Relaxed structures: Fm-3m HfB12(100) on P63/mmc Mg(10-10)

3 cells of HfB12(100) on 5 of Mg(10-10), with [011] along [0001]; the film is strained by +0.6% and +0.6% in the plane and −0.2% along its normal. The learned potential PET-MAD placed the film on the substrate, for up to three pairs of terminations. DFT then relaxed up to 6 Å on each side of the interface, with the rest of the substrate held and the rest of the film rigid, and the same atoms of each slab alone.

The interface (108 B, 9 Hf and 50 Mg atoms), relaxed in r2SCAN+rVV10:
167
Lattice="0 5.2365 0 -15.7088 0 0 0 0 35.84" pbc="T T F"
Mg -12.571 3.925 6.567
Mg -9.429 3.925 6.567
Mg -6.287 3.925 6.567
Mg -3.146 3.925 6.567
Mg -0.004 3.925 6.567
Mg -14.142 1.307 7.331
Mg -11 1.307 7.331
Mg -7.858 1.307 7.331
Mg -4.717 1.307 7.331
Mg -1.575 1.307 7.331
Mg -14.141 3.926 9.258
Mg -10.999 3.926 9.258
Mg -7.857 3.926 9.258
Mg -4.716 3.926 9.258
Mg -1.574 3.926 9.258
Mg -12.569 1.31 10.11
Mg -9.427 1.31 10.11
Mg -6.285 1.31 10.11
Mg -3.144 1.31 10.11
Mg -0.002 1.31 10.11
Mg -12.567 3.927 11.963
Mg -9.425 3.927 11.963
Mg -6.284 3.927 11.963
Mg -3.142 3.927 11.963
Mg 0 3.927 11.963
Mg -14.138 1.309 12.87
Mg -10.996 1.309 12.87
Mg -7.854 1.309 12.87
Mg -4.713 1.309 12.87
Mg -1.571 1.309 12.87
Mg -10.988 3.919 14.67
Mg -7.806 3.932 14.691
Mg -4.766 3.917 14.691
Mg -1.584 3.93 14.669
Mg -14.14 3.925 14.786
Mg -9.461 1.279 15.511
Mg -3.109 1.33 15.511
Mg -0.024 1.232 15.577
Mg -12.547 1.38 15.579
Mg -6.285 1.304 15.7
Mg -9.222 3.852 17.318
Mg -3.355 3.989 17.316
Mg -0.301 3.637 17.505
Mg -12.274 4.206 17.506
Mg -6.288 3.918 17.866
Mg -8.048 1.141 18.215
Mg -14.145 1.3 18.204
Mg -4.523 1.46 18.215
Mg -1.518 0.925 18.348
Mg -11.058 1.681 18.348
B -2.624 2.885 19.279
B -9.959 4.954 19.285
B -13.085 2.968 19.36
B -7.91 2.993 19.382
B -4.674 4.847 19.39
B -15.205 4.87 19.366
B -14.758 3.257 19.594
B -9.572 3.311 19.626
B -4.27 3.27 19.627
B -3.01 4.53 19.626
B -13.532 4.582 19.595
B -8.314 4.57 19.628
B -5.607 0.604 20.429
B -6.976 2 20.426
B -10.843 0.612 20.47
B -0.354 0.588 20.495
B -12.226 2.012 20.49
B -1.741 1.992 20.468
B -12.565 0.288 20.7
B -7.329 0.299 20.681
B -2.076 0.266 20.715
B -10.508 2.337 20.714
B -5.255 2.305 20.68
B -0.02 2.315 20.697
B -6.329 3.074 21.845
B -6.272 4.756 21.845
B -14.982 1.276 21.875
B -13.299 1.348 21.875
B -9.748 1.276 21.866
B -4.513 1.27 21.864
B -2.826 1.346 21.866
B -8.06 1.352 21.864
B -11.57 3.085 21.873
B -1.103 3.066 21.861
B -1.029 4.744 21.873
B -11.497 4.763 21.861
Hf -14.152 3.928 22.049
Hf -8.905 3.925 22.097
Hf -3.69 3.929 22.095
B -12.403 0.428 23.119
B -10.619 0.395 23.102
B -7.165 0.427 23.12
B -5.385 0.388 23.093
B -1.93 0.424 23.125
B -0.145 0.388 23.1
B -12.427 2.207 23.122
B -10.655 2.18 23.128
B -7.19 2.208 23.112
B -5.42 2.178 23.122
B -1.955 2.199 23.122
B -0.183 2.177 23.122
B -15.034 3.03 24.309
B -13.258 3.033 24.31
B -9.798 3.03 24.309
B -8.021 3.033 24.31
B -4.561 3.03 24.309
B -2.785 3.033 24.31
B -15.032 4.805 24.306
B -13.256 4.808 24.308
B -9.795 4.805 24.306
B -8.02 4.808 24.308
B -4.559 4.805 24.306
B -2.784 4.808 24.308
Hf -11.527 1.301 25.549
Hf -6.291 1.301 25.549
Hf -1.055 1.301 25.549
B -14.185 2.12 25.545
B -8.948 2.12 25.545
B -3.712 2.12 25.545
B -12.345 3.959 25.545
B -7.109 3.959 25.545
B -1.873 3.959 25.545
B -14.159 0.441 25.576
B -8.922 0.441 25.576
B -3.686 0.441 25.576
B -10.666 3.933 25.577
B -5.429 3.933 25.577
B -0.193 3.933 25.577
B -13.223 2.999 26.72
B -7.987 2.999 26.72
B -2.751 2.999 26.72
B -15.025 2.994 26.83
B -9.789 2.994 26.83
B -4.553 2.994 26.83
B -13.219 4.801 26.829
B -7.982 4.801 26.829
B -2.746 4.801 26.829
B -15.014 4.791 26.867
B -9.777 4.791 26.867
B -4.541 4.791 26.867
B -12.348 2.125 27.877
B -7.112 2.125 27.877
B -1.876 2.125 27.877
B -12.418 0.377 28.136
B -7.181 0.377 28.136
B -1.945 0.377 28.136
B -10.601 2.196 28.14
B -5.365 2.196 28.14
B -0.129 2.196 28.14
B -10.515 0.29 28.237
B -5.279 0.29 28.237
B -0.043 0.29 28.237
Hf -14.056 3.835 28.838
Hf -8.82 3.835 28.838
Hf -3.584 3.835 28.838
B -14.689 1.366 29.101
B -9.452 1.366 29.101
B -4.216 1.366 29.101
B -11.592 4.459 29.097
B -6.355 4.459 29.097
B -1.119 4.459 29.097
B -13.059 1.585 29.364
B -7.822 1.585 29.364
B -2.586 1.585 29.364
B -11.81 2.831 29.367
B -6.574 2.831 29.367
B -1.338 2.831 29.367

The strained slab of Fm-3m HfB12(100) alone (108 B and 9 Hf atoms), relaxed in r2SCAN+rVV10:
117
Lattice="0 5.2365 0 -15.7088 0 0 0 0 23.04" pbc="T T F"
B -13.165 2.931 6.668
B -7.929 2.931 6.668
B -2.693 2.931 6.668
B -14.737 3.322 6.669
B -9.501 3.322 6.669
B -4.264 3.322 6.669
B -13.556 4.504 6.677
B -8.32 4.504 6.677
B -3.084 4.504 6.677
B -15.131 4.893 6.677
B -9.894 4.893 6.677
B -4.658 4.893 6.677
B -10.872 0.637 7.49
B -5.635 0.637 7.49
B -0.399 0.637 7.49
B -12.186 1.954 7.484
B -6.95 1.954 7.484
B -1.714 1.954 7.484
B -12.561 0.268 7.668
B -7.324 0.268 7.668
B -2.088 0.268 7.668
B -10.501 2.324 7.661
B -5.265 2.324 7.661
B -0.029 2.324 7.66
B -14.992 1.293 8.879
B -13.298 1.324 8.879
B -9.755 1.293 8.879
B -8.062 1.324 8.879
B -4.519 1.293 8.879
B -2.825 1.324 8.879
B -11.552 3.067 8.878
B -6.316 3.067 8.878
B -1.079 3.067 8.878
B -11.518 4.756 8.879
B -6.281 4.756 8.879
B -1.045 4.756 8.879
Hf -14.155 3.926 9.188
Hf -8.919 3.926 9.188
Hf -3.683 3.926 9.188
B -10.619 0.389 10.119
B -5.383 0.389 10.119
B -0.147 0.389 10.119
B -12.434 2.204 10.136
B -7.198 2.204 10.135
B -1.962 2.204 10.135
B -12.402 0.427 10.163
B -7.166 0.427 10.163
B -1.929 0.427 10.163
B -10.663 2.171 10.167
B -5.426 2.171 10.167
B -0.19 2.171 10.167
B -15.036 3.028 11.339
B -13.26 3.031 11.341
B -9.8 3.028 11.339
B -8.024 3.031 11.341
B -4.564 3.028 11.339
B -2.787 3.031 11.341
B -15.034 4.803 11.337
B -13.258 4.806 11.339
B -9.798 4.803 11.337
B -8.022 4.806 11.339
B -4.561 4.803 11.337
B -2.786 4.806 11.339
B -14.161 0.439 12.607
B -8.925 0.439 12.607
B -3.688 0.439 12.607
Hf -11.53 1.299 12.58
Hf -6.293 1.299 12.58
Hf -1.057 1.299 12.58
B -14.187 2.118 12.576
B -8.951 2.118 12.576
B -3.715 2.118 12.576
B -10.668 3.931 12.608
B -5.432 3.931 12.608
B -0.196 3.931 12.608
B -12.348 3.957 12.576
B -7.112 3.957 12.576
B -1.875 3.957 12.576
B -13.226 2.997 13.751
B -7.989 2.997 13.751
B -2.753 2.997 13.751
B -15.028 2.992 13.861
B -9.791 2.992 13.861
B -4.555 2.992 13.861
B -15.016 4.789 13.898
B -13.221 4.799 13.859
B -9.78 4.789 13.898
B -7.985 4.799 13.859
B -4.543 4.789 13.898
B -2.748 4.799 13.859
B -12.351 2.123 14.907
B -7.114 2.123 14.907
B -1.878 2.123 14.907
B -12.42 0.375 15.166
B -7.184 0.375 15.166
B -1.948 0.375 15.166
B -10.604 2.194 15.171
B -5.367 2.194 15.171
B -0.131 2.194 15.171
B -10.518 0.288 15.267
B -5.281 0.288 15.267
B -0.045 0.288 15.267
Hf -14.059 3.833 15.868
Hf -8.822 3.833 15.868
Hf -3.586 3.833 15.868
B -14.691 1.364 16.132
B -9.455 1.364 16.132
B -4.218 1.364 16.132
B -11.594 4.457 16.127
B -6.358 4.457 16.127
B -1.121 4.457 16.127
B -13.061 1.583 16.394
B -7.825 1.583 16.394
B -2.588 1.583 16.394
B -11.813 2.829 16.397
B -6.577 2.829 16.397
B -1.34 2.829 16.397

The interface (108 B, 9 Hf and 50 Mg atoms), relaxed in r2SCAN+rVV10:
167
Lattice="0 5.2365 0 -15.7088 0 0 0 0 38.4" pbc="T T F"
Mg -12.571 3.925 7.648
Mg -9.429 3.925 7.648
Mg -6.287 3.925 7.648
Mg -3.146 3.925 7.648
Mg -0.004 3.925 7.648
Mg -14.142 1.307 8.412
Mg -11 1.307 8.412
Mg -7.858 1.307 8.412
Mg -4.717 1.307 8.412
Mg -1.575 1.307 8.412
Mg -14.141 3.926 10.339
Mg -10.999 3.926 10.339
Mg -7.857 3.926 10.339
Mg -4.716 3.926 10.339
Mg -1.574 3.926 10.339
Mg -12.569 1.31 11.191
Mg -9.427 1.31 11.191
Mg -6.285 1.31 11.191
Mg -3.144 1.31 11.191
Mg -0.002 1.31 11.191
Mg -12.567 3.927 13.045
Mg -9.425 3.927 13.045
Mg -6.284 3.927 13.045
Mg -3.142 3.927 13.045
Mg 0 3.927 13.045
Mg -14.138 1.309 13.952
Mg -10.996 1.309 13.952
Mg -7.854 1.309 13.952
Mg -4.713 1.309 13.952
Mg -1.571 1.309 13.952
Mg -7.831 3.948 15.809
Mg -11.017 3.952 15.781
Mg -4.735 3.95 15.812
Mg -1.554 3.952 15.784
Mg -14.141 3.993 15.888
Mg -9.447 1.278 16.597
Mg -3.116 1.284 16.598
Mg -12.527 1.381 16.624
Mg -0.039 1.382 16.628
Mg -6.288 1.354 16.657
Mg -9.452 3.764 18.41
Mg -3.119 3.774 18.428
Mg -12.553 3.941 18.725
Mg -0.039 3.959 18.712
Mg -6.283 3.758 18.836
Mg -14.133 1.195 19.094
Mg -7.894 1.052 19.183
Mg -4.664 1.06 19.164
Mg -11.054 1.291 19.352
Mg -1.528 1.328 19.377
B -9.591 1.93 21.142
B -3.083 1.92 21.122
B -15.084 2.13 21.142
B -13.284 2.135 21.148
B -0.741 3.348 21.11
B -11.904 3.354 21.128
B -11.758 5.029 21.085
B -0.901 5.021 21.09
B -6.34 3.214 21.245
B -6.339 4.983 21.22
B -4.757 2.036 21.268
B -7.916 2.055 21.266
Hf -8.874 4.311 21.483
Hf -3.83 4.298 21.482
Hf -14.182 4.374 21.581
B -10.615 0.789 22.083
B -2.054 0.782 22.076
B -7.251 0.78 22.323
B -5.429 0.778 22.327
B -12.516 0.859 22.269
B -0.146 0.854 22.262
B -10.685 2.675 22.298
B -1.988 2.676 22.266
B -12.441 2.592 22.557
B -7.192 2.595 22.639
B -5.482 2.593 22.64
B -0.233 2.583 22.555
B -9.876 0.061 23.512
B -2.798 0.055 23.497
B -8.093 0.037 23.595
B -4.583 0.04 23.601
B -15.084 0.069 23.606
B -13.294 0.069 23.603
B -9.881 3.503 23.594
B -2.782 3.499 23.586
B -15.095 3.503 23.711
B -13.285 3.505 23.717
B -8.086 3.485 23.73
B -4.581 3.485 23.728
B -9.02 0.932 24.846
B -3.641 0.929 24.842
B -1.954 4.468 24.848
B -14.188 0.944 24.88
Hf -6.336 1.786 24.946
B -14.191 2.617 24.932
B -9.038 2.616 24.898
B -3.623 2.615 24.893
B -12.404 4.477 24.896
B -10.716 4.468 24.854
B -7.182 4.468 24.893
B -5.487 4.467 24.895
B -0.265 4.477 24.895
Hf -11.602 1.81 25.003
Hf -1.066 1.814 25.015
B -13.299 3.535 26.147
B -8.063 3.535 26.147
B -2.827 3.535 26.147
B -15.077 0.078 26.152
B -13.301 0.076 26.151
B -9.84 0.078 26.152
B -8.065 0.076 26.151
B -4.604 0.078 26.152
B -2.829 0.076 26.151
B -15.075 3.538 26.15
B -9.839 3.538 26.15
B -4.603 3.538 26.15
B -12.466 0.91 27.346
B -7.229 0.91 27.346
B -1.993 0.91 27.346
B -12.446 2.684 27.344
B -10.671 2.706 27.35
B -7.21 2.684 27.344
B -5.435 2.706 27.35
B -1.973 2.684 27.344
B -0.199 2.706 27.35
B -10.689 0.928 27.354
B -5.452 0.928 27.354
B -0.216 0.928 27.354
Hf -14.185 4.419 28.353
Hf -8.949 4.419 28.353
Hf -3.712 4.419 28.353
B -11.617 0.036 28.613
B -6.38 0.036 28.613
B -1.144 0.036 28.613
B -15.032 1.85 28.612
B -13.337 1.768 28.612
B -9.796 1.85 28.612
B -8.1 1.768 28.612
B -4.559 1.85 28.612
B -2.864 1.768 28.612
B -11.536 3.578 28.612
B -6.3 3.578 28.612
B -1.064 3.578 28.612
B -10.534 0.774 29.793
B -5.298 0.774 29.793
B -0.061 0.774 29.793
B -12.6 2.838 29.806
B -7.364 2.838 29.806
B -2.128 2.838 29.806
B -12.215 1.157 30.025
B -6.979 1.157 30.025
B -1.743 1.157 30.025
B -10.918 2.458 30.024
B -5.681 2.458 30.024
B -0.445 2.458 30.024
B -14.774 5.011 30.748
B -9.538 5.011 30.748
B -4.302 5.011 30.748
B -13.188 0.182 30.844
B -7.952 0.182 30.844
B -2.716 0.182 30.844
B -15.177 3.429 30.847
B -9.941 3.429 30.847
B -4.705 3.429 30.847
B -13.599 3.84 30.763
B -8.363 3.84 30.763
B -3.127 3.84 30.763

The strained slab of Fm-3m HfB12(100) alone (108 B and 9 Hf atoms), relaxed in r2SCAN+rVV10:
117
Lattice="0 5.2365 0 -15.7088 0 0 0 0 23.04" pbc="T T F"
B -13.104 2.063 6.656
B -7.868 2.063 6.656
B -2.632 2.063 6.656
B -11.813 3.342 6.654
B -6.576 3.342 6.654
B -1.341 3.343 6.654
B -14.769 1.883 6.881
B -9.533 1.883 6.881
B -4.297 1.884 6.881
B -11.631 4.999 6.888
B -6.395 4.999 6.888
B -1.159 4.999 6.887
Hf -14.097 4.336 7.094
Hf -8.861 4.336 7.094
Hf -3.625 4.336 7.094
B -10.545 0.791 7.756
B -5.309 0.791 7.756
B -0.073 0.791 7.756
B -12.444 0.88 7.868
B -7.208 0.88 7.867
B -1.972 0.88 7.867
B -10.637 2.691 7.885
B -5.401 2.691 7.886
B -0.164 2.691 7.885
B -12.374 2.617 8.126
B -7.138 2.617 8.126
B -1.901 2.617 8.126
B -15.054 0.068 9.13
B -9.818 0.068 9.13
B -4.582 0.068 9.13
B -13.271 0.076 9.156
B -8.035 0.076 9.156
B -2.799 0.076 9.156
B -15.065 3.517 9.167
B -9.829 3.517 9.167
B -4.592 3.517 9.167
B -13.266 3.512 9.254
B -8.03 3.512 9.254
B -2.794 3.512 9.254
B -14.206 0.956 10.419
B -8.97 0.956 10.419
B -3.733 0.955 10.419
B -12.395 4.481 10.448
B -10.704 4.463 10.418
B -7.159 4.481 10.448
B -5.468 4.463 10.418
B -1.923 4.481 10.447
B -0.232 4.463 10.418
B -14.225 2.638 10.453
B -8.989 2.638 10.453
B -3.752 2.637 10.453
Hf -11.58 1.845 10.571
Hf -6.343 1.845 10.571
Hf -1.108 1.845 10.572
B -15.076 0.093 11.707
B -13.301 0.09 11.706
B -9.84 0.093 11.707
B -8.065 0.09 11.706
B -4.604 0.093 11.707
B -2.828 0.09 11.706
B -13.299 3.55 11.702
B -8.063 3.55 11.702
B -2.827 3.55 11.702
B -15.075 3.553 11.706
B -9.839 3.553 11.706
B -4.603 3.553 11.706
B -12.466 0.925 12.902
B -10.688 0.942 12.91
B -7.229 0.925 12.902
B -5.452 0.942 12.91
B -1.993 0.925 12.902
B -0.216 0.942 12.91
B -12.446 2.699 12.9
B -10.671 2.72 12.905
B -7.209 2.699 12.9
B -5.435 2.72 12.905
B -1.973 2.699 12.9
B -0.199 2.72 12.905
Hf -14.185 4.433 13.909
Hf -8.948 4.433 13.909
Hf -3.712 4.433 13.909
B -11.616 0.051 14.168
B -6.38 0.051 14.168
B -1.144 0.051 14.168
B -13.336 1.782 14.168
B -8.1 1.782 14.168
B -2.864 1.782 14.168
B -15.032 1.864 14.168
B -9.796 1.864 14.168
B -4.559 1.864 14.168
B -11.536 3.592 14.167
B -6.3 3.592 14.167
B -1.063 3.592 14.167
B -10.534 0.789 15.348
B -5.297 0.789 15.348
B -0.061 0.789 15.348
B -12.6 2.852 15.362
B -7.364 2.852 15.362
B -2.128 2.852 15.362
B -12.215 1.172 15.581
B -6.979 1.172 15.581
B -1.742 1.172 15.581
B -10.918 2.473 15.58
B -5.681 2.473 15.58
B -0.445 2.473 15.58
B -13.599 3.854 16.319
B -8.363 3.854 16.319
B -3.127 3.854 16.319
B -14.774 5.026 16.304
B -9.538 5.026 16.304
B -4.302 5.026 16.304
B -13.188 0.197 16.4
B -7.952 0.197 16.4
B -2.716 0.197 16.4
B -15.177 3.444 16.403
B -9.941 3.444 16.403
B -4.705 3.444 16.403
